Relaxed surfaces of LiSClO3 (C2/m)

Miller indices refer to the conventional cell with roughly a = 8.6 Å, b = 7.6 Å, c = 7.1 Å, beta = 93.9°. A slab's termination, or an adsorbate's site, needn't be the most stable one. Unless it was free, the lattice is the bulk crystal's, which may come from another functional.

A (001) slab (4 Cl, 4 Li, 12 O and 4 S atoms), relaxed in r2SCAN+rVV10:
24
Lattice="5.7656 0 0 -0.8186 5.7072 0 0 0 26.5097" pbc="T T F"
Cl 1.123 4.024 6.988
S 1.344 3.833 9.004
O 1.085 2.44 9.271
O 2.686 4.287 9.271
O 0.318 4.722 9.556
Li 1.233 0.855 10.317
Li 4.276 4.365 10.317
O 5.217 0.476 11.103
O 2.844 0.917 11.305
O 4.443 2.762 11.305
S 4.176 1.378 11.598
Cl 1.457 3.735 12.882
Cl 4.345 1.232 13.628
S 1.626 3.588 14.911
O 1.359 2.204 15.205
O 2.958 4.049 15.205
O 0.585 4.491 15.407
Li 1.526 0.601 16.193
Li 4.569 4.111 16.193
O 5.484 0.244 16.954
O 3.116 0.679 17.239
O 4.717 2.527 17.239
S 4.458 1.134 17.506
Cl 4.679 0.942 19.521

A (001) slab (6 Cl, 6 Li, 18 O and 6 S atoms), relaxed in r2SCAN+rVV10 with the first 14 atoms held:
36
Lattice="5.7656 0 0 -0.8186 5.7072 0 0 0 32.3439" pbc="T T F"
Cl 1.453 3.739 12.864
Cl 4.349 1.228 13.646
S 1.626 3.589 14.893
O 1.359 2.205 15.185
O 2.957 4.049 15.185
O 0.585 4.49 15.393
Li 1.519 0.601 16.172
Li 4.568 4.119 16.172
O 5.501 0.229 16.951
O 3.129 0.67 17.159
O 4.728 2.515 17.159
S 4.461 1.131 17.451
Cl 1.737 3.492 18.698
Cl 4.634 0.981 19.48
Cl 1.125 4.022 7.009
S 1.351 3.826 9.023
O 1.094 2.433 9.288
O 2.694 4.279 9.288
O 0.327 4.714 9.579
Li 1.237 0.848 10.336
Li 4.284 4.363 10.336
O 5.222 0.471 11.12
O 2.849 0.912 11.322
O 4.449 2.757 11.322
S 4.181 1.374 11.615
S 1.906 3.346 20.729
O 1.638 1.962 21.022
O 3.237 3.807 21.022
O 0.864 4.248 21.224
Li 1.803 0.357 22.008
Li 4.85 3.872 22.008
O 5.759 0.006 22.765
O 3.393 0.441 23.056
O 4.993 2.286 23.056
S 4.735 0.893 23.321
Cl 4.961 0.697 25.335
